Relaxed structures: Pm-3m LaPd3(100) on P-4m2 InGaSb2(001) [zincblende (100)]

5 cells of LaPd3(100) on 4 of InGaSb2(001), with [02-1] along [010]; the film is strained by −5.0% and −5.0% in the plane and +4.5% along its normal. The learned potential PET-MAD placed the film on the substrate, for up to three pairs of terminations. DFT then relaxed up to 6 Å on each side of the interface, with the rest of the substrate held and the rest of the film rigid, and the same atoms of each slab alone.

The interface (16 Ga, 16 In, 15 La, 45 Pd and 32 Sb atoms), relaxed in r2SCAN+rVV10:
124
Lattice="0 8.8893 0 -8.8893 0 0 0 0 50.4" pbc="T T F"
Sb -2.221 0.282 7.462
Ga -6.665 2.224 7.45
Sb -2.216 4.168 7.458
Sb -6.666 4.727 7.462
Ga -2.22 6.669 7.45
Sb -6.661 8.612 7.458
In -8.887 0.003 9.244
In -4.445 0.004 9.247
In -4.442 4.448 9.244
In 0 4.449 9.247
Sb -8.884 2.225 10.978
Sb -4.45 2.226 10.979
Sb -4.439 6.67 10.978
Sb -0.005 6.671 10.979
Ga -6.667 2.222 12.446
Ga -2.222 2.222 12.446
Ga -6.667 6.667 12.446
Ga -2.222 6.667 12.446
Sb -6.667 0 13.933
Sb -2.222 0 13.933
Sb -6.667 4.445 13.933
Sb -2.222 4.445 13.933
In -4.445 0 15.64
In 0 0 15.64
In -4.445 4.445 15.64
In 0 4.445 15.64
Sb -4.445 2.222 17.348
Sb 0 2.222 17.348
Sb -4.445 6.667 17.348
Sb 0 6.667 17.348
Ga -6.667 2.222 18.835
Ga -2.222 2.222 18.835
Ga -6.667 6.667 18.835
Ga -2.222 6.667 18.835
Sb -6.667 0 20.321
Sb -2.222 0 20.321
Sb -6.667 4.445 20.321
Sb -2.222 4.445 20.321
In -4.445 0 22.029
In 0 0 22.029
In -4.445 4.445 22.029
In 0 4.445 22.029
Sb -4.445 2.222 23.736
Sb 0 2.222 23.736
Sb -4.445 6.667 23.736
Sb 0 6.667 23.736
Ga -6.667 2.222 25.223
Ga -2.222 2.222 25.223
Ga -6.667 6.667 25.223
Ga -2.222 6.667 25.223
Sb -1.883 0.019 26.733
Sb -6.304 4.423 26.665
Sb -6.919 0.008 26.753
Sb -2.392 4.454 26.752
In -4.388 0.295 27.929
In -8.756 4.889 27.87
In -4.366 4.363 28.979
In -8.87 0.039 29.129
Sb -5.319 7.088 29.771
Sb -6.521 2.264 29.856
Sb -0.701 3.001 29.998
Sb -2.187 6.755 30.036
Ga -8.104 6.107 30.146
Ga -3.719 1.459 30.255
Pd -5.659 0.435 31.624
Pd -4.763 3.342 31.571
Pd -7.536 4.079 31.575
Pd -8.37 1.339 31.709
Pd -0.365 7.691 31.719
Pd -1.3 4.953 31.784
Pd -3.955 5.915 31.845
Pd -3.014 8.533 31.846
Pd -2.183 2.294 31.977
Pd -6.622 6.764 32.018
La -6.575 2.312 33.891
Pd -3.934 1.415 34.016
Pd -0.362 3.188 33.99
Pd -5.725 4.963 34.028
Pd -2.149 6.75 34.025
La -1.232 0.513 34.072
La -3.069 4.092 34.063
La -8.406 5.845 34.063
La -4.814 7.652 34.101
Pd -7.485 8.538 34.054
Pd -5.717 0.552 36.206
Pd -8.363 1.437 36.197
Pd -2.151 2.314 36.208
Pd -4.832 3.195 36.195
Pd -7.482 4.072 36.192
Pd -1.264 4.976 36.215
Pd -3.932 5.861 36.227
Pd -6.6 6.75 36.238
Pd -0.37 7.649 36.232
Pd -3.039 8.535 36.223
La -1.263 0.534 38.411
Pd -3.932 1.424 38.41
La -6.597 2.312 38.411
Pd -0.376 3.202 38.41
La -3.041 4.09 38.411
Pd -5.71 4.98 38.41
La -8.374 5.868 38.411
Pd -2.154 6.758 38.41
La -4.819 7.646 38.411
Pd -7.488 8.536 38.41
Pd -5.708 0.535 40.615
Pd -8.376 1.425 40.616
Pd -2.153 2.313 40.615
Pd -4.82 3.202 40.616
Pd -7.486 4.091 40.615
Pd -1.264 4.98 40.616
Pd -3.931 5.869 40.615
Pd -6.598 6.758 40.616
Pd -0.375 7.647 40.615
Pd -3.042 8.536 40.616
Pd -3.932 1.422 42.55
Pd -0.376 3.2 42.55
Pd -5.709 4.978 42.55
Pd -2.154 6.756 42.55
Pd -7.487 8.534 42.55
La -1.267 0.533 42.992
La -6.601 2.311 42.992
La -3.045 4.089 42.992
La -8.379 5.867 42.992
La -4.823 7.645 42.992

The strained slab of Pm-3m LaPd3(100) alone (15 La and 45 Pd atoms), relaxed in r2SCAN+rVV10:
60
Lattice="0 8.8893 0 -8.8893 0 0 0 0 25.6" pbc="T T F"
Pd -5.704 0.564 7.204
Pd -8.371 1.453 7.204
Pd -2.148 2.342 7.204
Pd -4.815 3.23 7.204
Pd -7.482 4.12 7.204
Pd -1.26 5.009 7.204
Pd -3.926 5.897 7.204
Pd -6.593 6.786 7.204
Pd -0.37 7.676 7.204
Pd -3.037 8.564 7.204
La -1.26 0.564 9.305
La -6.593 2.342 9.306
La -3.038 4.12 9.305
La -8.371 5.897 9.305
La -4.815 7.675 9.306
Pd -3.926 1.453 9.384
Pd -0.371 3.231 9.384
Pd -5.704 5.008 9.384
Pd -2.149 6.786 9.384
Pd -7.482 8.564 9.384
Pd -5.704 0.564 11.55
Pd -8.371 1.453 11.55
Pd -2.149 2.342 11.55
Pd -4.815 3.231 11.55
Pd -7.482 4.12 11.55
Pd -1.26 5.009 11.55
Pd -3.926 5.897 11.55
Pd -6.593 6.787 11.55
Pd -0.371 7.675 11.55
Pd -3.038 8.564 11.55
La -1.259 0.564 13.73
Pd -3.928 1.454 13.729
La -6.592 2.341 13.73
Pd -0.372 3.231 13.729
La -3.037 4.119 13.73
Pd -5.705 5.009 13.729
La -8.37 5.897 13.73
Pd -2.15 6.787 13.729
La -4.814 7.675 13.73
Pd -7.483 8.565 13.729
Pd -5.704 0.565 15.933
Pd -8.371 1.454 15.934
Pd -2.148 2.343 15.933
Pd -4.815 3.232 15.934
Pd -7.482 4.12 15.933
Pd -1.26 5.01 15.934
Pd -3.926 5.898 15.933
Pd -6.593 6.787 15.934
Pd -0.37 7.676 15.933
Pd -3.038 8.565 15.934
Pd -3.927 1.452 17.869
Pd -0.371 3.229 17.869
Pd -5.705 5.007 17.869
Pd -2.149 6.785 17.869
Pd -7.483 8.563 17.869
La -1.263 0.563 18.311
La -6.596 2.341 18.311
La -3.041 4.118 18.311
La -8.374 5.896 18.311
La -4.818 7.674 18.311

The interface (16 Ga, 16 In, 15 La, 45 Pd and 32 Sb atoms), relaxed in r2SCAN+rVV10:
124
Lattice="0 8.8893 0 -8.8893 0 0 0 0 50.4" pbc="T T F"
In -0.002 0.01 7.352
In -4.447 4.455 7.352
Sb -4.446 1.781 7.502
Sb -0.004 2.684 7.503
Sb -0.002 6.226 7.502
Sb -4.448 7.129 7.503
Ga -6.671 2.226 9.047
Ga -2.228 2.229 9.048
Ga -6.673 6.673 9.048
Ga -2.226 6.671 9.047
Sb -6.689 0.006 10.576
Sb -2.2 0.004 10.575
Sb -6.644 4.449 10.575
Sb -2.244 4.451 10.576
In -4.445 0 12.273
In 0 0 12.273
In -4.445 4.445 12.273
In 0 4.445 12.273
Sb -4.445 2.222 13.981
Sb 0 2.222 13.981
Sb -4.445 6.667 13.981
Sb 0 6.667 13.981
Ga -6.667 2.222 15.467
Ga -2.222 2.222 15.467
Ga -6.667 6.667 15.467
Ga -2.222 6.667 15.467
Sb -6.667 0 16.954
Sb -2.222 0 16.954
Sb -6.667 4.445 16.954
Sb -2.222 4.445 16.954
In -4.445 0 18.662
In 0 0 18.662
In -4.445 4.445 18.662
In 0 4.445 18.662
Sb -4.445 2.222 20.369
Sb 0 2.222 20.369
Sb -4.445 6.667 20.369
Sb 0 6.667 20.369
Ga -6.667 2.222 21.856
Ga -2.222 2.222 21.856
Ga -6.667 6.667 21.856
Ga -2.222 6.667 21.856
Sb -6.667 0 23.342
Sb -2.222 0 23.342
Sb -6.667 4.445 23.342
Sb -2.222 4.445 23.342
In -4.445 0 25.05
In 0 0 25.05
In -4.445 4.445 25.05
In 0 4.445 25.05
Sb -4.399 6.662 26.719
Sb -4.495 2.226 26.823
Sb -0.024 2.224 26.756
Sb -0.01 6.68 26.795
Ga -6.642 6.872 28.226
Ga -2.26 2.325 28.314
Ga -6.728 2.305 28.375
Ga -2.222 6.568 28.361
Sb -2.422 0.005 29.691
Sb -6.853 4.645 29.682
In -0.861 4.028 30.027
In -5.304 8.523 30
Sb -8.149 0.462 30.136
Sb -3.712 4.833 30.087
Pd -1.849 5.909 31.8
Pd -6.299 1.386 31.858
Pd -0.093 2.253 31.94
Pd -2.756 3.114 31.863
Pd -5.47 3.944 31.871
Pd -4.527 6.692 31.866
Pd -7.222 7.509 31.855
Pd -1 8.495 31.927
Pd -3.642 0.552 31.969
Pd -8.126 4.918 31.969
Pd -8.114 0.471 34.096
Pd -4.555 2.261 34.089
La -7.209 3.133 34.132
Pd -0.981 4.03 34.079
La -3.635 4.93 34.062
Pd -6.321 5.808 34.086
La -0.106 6.698 34.142
Pd -2.777 7.595 34.099
La -5.459 8.477 34.095
La -1.89 1.371 34.153
Pd -3.664 0.471 36.299
Pd -6.322 1.367 36.293
Pd -0.105 2.26 36.302
Pd -2.78 3.15 36.291
Pd -5.437 4.041 36.286
Pd -8.106 4.923 36.293
Pd -1.887 5.811 36.286
Pd -4.551 6.699 36.285
Pd -7.214 7.591 36.288
Pd -0.992 8.479 36.295
Pd -8.107 0.48 38.487
La -1.883 1.367 38.487
Pd -4.552 2.257 38.487
La -7.216 3.145 38.487
Pd -0.996 4.035 38.487
La -3.661 4.923 38.487
Pd -6.33 5.813 38.487
La -0.105 6.701 38.487
Pd -2.774 7.591 38.487
La -5.439 8.479 38.487
Pd -3.662 0.48 40.692
Pd -6.328 1.369 40.691
Pd -0.106 2.258 40.692
Pd -2.773 3.147 40.691
Pd -5.44 4.036 40.692
Pd -8.106 4.924 40.691
Pd -1.884 5.814 40.692
Pd -4.55 6.702 40.691
Pd -7.218 7.591 40.692
Pd -0.995 8.48 40.691
Pd -8.107 0.478 42.627
Pd -4.551 2.256 42.627
Pd -0.996 4.034 42.627
Pd -6.329 5.811 42.627
Pd -2.773 7.589 42.627
La -1.887 1.367 43.069
La -7.221 3.144 43.069
La -3.665 4.922 43.069
La -0.109 6.7 43.069
La -5.443 8.478 43.069

The interface (16 Ga, 16 In, 15 La, 45 Pd and 32 Sb atoms), relaxed in r2SCAN+rVV10:
124
Lattice="0 8.8893 0 -8.8893 0 0 0 0 50.4" pbc="T T F"
Sb -2.221 0.282 7.139
Ga -6.665 2.224 7.127
Sb -2.216 4.168 7.135
Sb -6.666 4.727 7.139
Ga -2.22 6.669 7.127
Sb -6.661 8.612 7.135
In -8.887 0.003 8.921
In -4.445 0.004 8.924
In -4.442 4.448 8.921
In 0 4.449 8.924
Sb -8.884 2.225 10.655
Sb -4.45 2.226 10.656
Sb -4.439 6.67 10.655
Sb -0.005 6.671 10.656
Ga -6.667 2.222 12.123
Ga -2.222 2.222 12.123
Ga -6.667 6.667 12.123
Ga -2.222 6.667 12.123
Sb -6.667 0 13.61
Sb -2.222 0 13.61
Sb -6.667 4.445 13.61
Sb -2.222 4.445 13.61
In -4.445 0 15.317
In 0 0 15.317
In -4.445 4.445 15.317
In 0 4.445 15.317
Sb -4.445 2.222 17.025
Sb 0 2.222 17.025
Sb -4.445 6.667 17.025
Sb 0 6.667 17.025
Ga -6.667 2.222 18.512
Ga -2.222 2.222 18.512
Ga -6.667 6.667 18.512
Ga -2.222 6.667 18.512
Sb -6.667 0 19.998
Sb -2.222 0 19.998
Sb -6.667 4.445 19.998
Sb -2.222 4.445 19.998
In -4.445 0 21.706
In 0 0 21.706
In -4.445 4.445 21.706
In 0 4.445 21.706
Sb -4.445 2.222 23.413
Sb 0 2.222 23.413
Sb -4.445 6.667 23.413
Sb 0 6.667 23.413
Ga -6.667 2.222 24.9
Ga -2.222 2.222 24.9
Ga -6.667 6.667 24.9
Ga -2.222 6.667 24.9
Sb -2.42 0.076 26.387
Sb -6.567 4.406 26.419
Sb -2.129 4.415 26.432
Sb -6.487 8.882 26.376
In -8.873 8.713 27.774
In -8.715 3.886 28.177
In -4.355 4.693 28.24
In -4.52 0.182 28.513
Sb -1.609 6.766 29.053
Sb -7.804 1.469 30.011
Sb -3.394 2.621 30.017
Sb -5.718 6.736 29.985
Ga -1.574 0.207 30.422
Ga -8.684 5.331 30.354
La -6.272 4.106 32.116
La -2.709 5.993 32.118
La -4.593 0.52 32.257
La -8.105 7.756 32.34
La -1.005 2.48 32.437
Pd -7.208 1.518 32.713
Pd -3.679 3.284 32.663
Pd -5.409 6.768 32.685
Pd -0.047 5.091 32.786
Pd -1.902 8.635 32.831
Pd -5.441 2.386 34.62
Pd -4.532 5.027 34.611
Pd -6.314 8.608 34.642
Pd -0.079 0.631 34.719
Pd -2.802 1.52 34.704
Pd -8.07 3.3 34.689
Pd -1.894 4.2 34.654
Pd -7.163 5.952 34.672
Pd -0.985 6.841 34.68
Pd -3.673 7.69 34.655
La -4.546 0.616 36.857
Pd -7.206 1.505 36.868
La -0.986 2.398 36.875
Pd -3.655 3.281 36.861
La -6.309 4.176 36.85
Pd -0.094 5.061 36.853
La -2.77 5.946 36.851
Pd -5.425 6.842 36.859
La -8.093 7.719 36.868
Pd -1.875 8.615 36.856
Pd -0.093 0.616 39.04
Pd -2.763 1.506 39.041
Pd -5.427 2.394 39.04
Pd -8.096 3.284 39.041
Pd -1.871 4.172 39.04
Pd -4.54 5.062 39.041
Pd -7.205 5.949 39.04
Pd -0.985 6.839 39.041
Pd -3.649 7.727 39.04
Pd -6.318 8.617 39.041
Pd -7.205 1.505 41.174
Pd -3.65 3.283 41.174
Pd -0.094 5.06 41.174
Pd -5.428 6.838 41.174
Pd -1.872 8.616 41.174
La -4.539 0.613 41.276
La -0.984 2.391 41.276
La -6.317 4.169 41.276
La -2.761 5.946 41.276
La -8.095 7.724 41.276
Pd -0.091 0.616 43.326
Pd -2.761 1.504 43.327
Pd -5.425 2.393 43.326
Pd -8.095 3.282 43.327
Pd -1.869 4.171 43.326
Pd -4.539 5.06 43.327
Pd -7.203 5.949 43.326
Pd -0.983 6.838 43.327
Pd -3.647 7.727 43.326
Pd -6.317 8.616 43.327

The strained slab of Pm-3m LaPd3(100) alone (15 La and 45 Pd atoms), relaxed in r2SCAN+rVV10:
60
Lattice="0 8.8893 0 -8.8893 0 0 0 0 25.6" pbc="T T F"
La -4.516 0.624 7.254
La -0.961 2.402 7.254
La -6.295 4.18 7.254
La -2.739 5.958 7.252
La -8.072 7.735 7.252
Pd -7.183 1.512 7.737
Pd -3.627 3.292 7.737
Pd -0.072 5.069 7.738
Pd -5.405 6.846 7.737
Pd -1.849 8.624 7.737
Pd -0.071 0.624 9.656
Pd -2.738 1.513 9.656
Pd -5.405 2.402 9.656
Pd -8.071 3.291 9.656
Pd -1.849 4.18 9.656
Pd -4.516 5.069 9.656
Pd -7.183 5.958 9.656
Pd -0.96 6.847 9.656
Pd -3.627 7.735 9.656
Pd -6.294 8.624 9.656
Pd -7.182 1.514 11.833
Pd -3.627 3.291 11.833
Pd -0.071 5.069 11.833
Pd -5.405 6.847 11.833
Pd -1.849 8.625 11.833
La -4.516 0.624 11.851
La -0.96 2.402 11.851
La -6.293 4.18 11.851
La -2.738 5.957 11.85
La -8.072 7.735 11.851
Pd -0.07 0.625 14.024
Pd -2.739 1.515 14.025
Pd -5.403 2.403 14.024
Pd -8.072 3.293 14.025
Pd -1.847 4.181 14.024
Pd -4.517 5.07 14.025
Pd -7.181 5.958 14.024
Pd -0.961 6.848 14.025
Pd -3.625 7.736 14.024
Pd -6.295 8.626 14.025
Pd -7.182 1.514 16.157
Pd -3.626 3.291 16.157
Pd -0.07 5.069 16.157
Pd -5.404 6.847 16.157
Pd -1.848 8.625 16.157
La -4.516 0.622 16.26
La -0.96 2.4 16.26
La -6.293 4.178 16.26
La -2.738 5.955 16.26
La -8.071 7.733 16.26
Pd -0.068 0.624 18.31
Pd -2.737 1.513 18.311
Pd -5.401 2.402 18.31
Pd -8.071 3.291 18.311
Pd -1.846 4.18 18.31
Pd -4.515 5.069 18.311
Pd -7.179 5.958 18.31
Pd -0.96 6.847 18.311
Pd -3.623 7.736 18.31
Pd -6.293 8.624 18.311
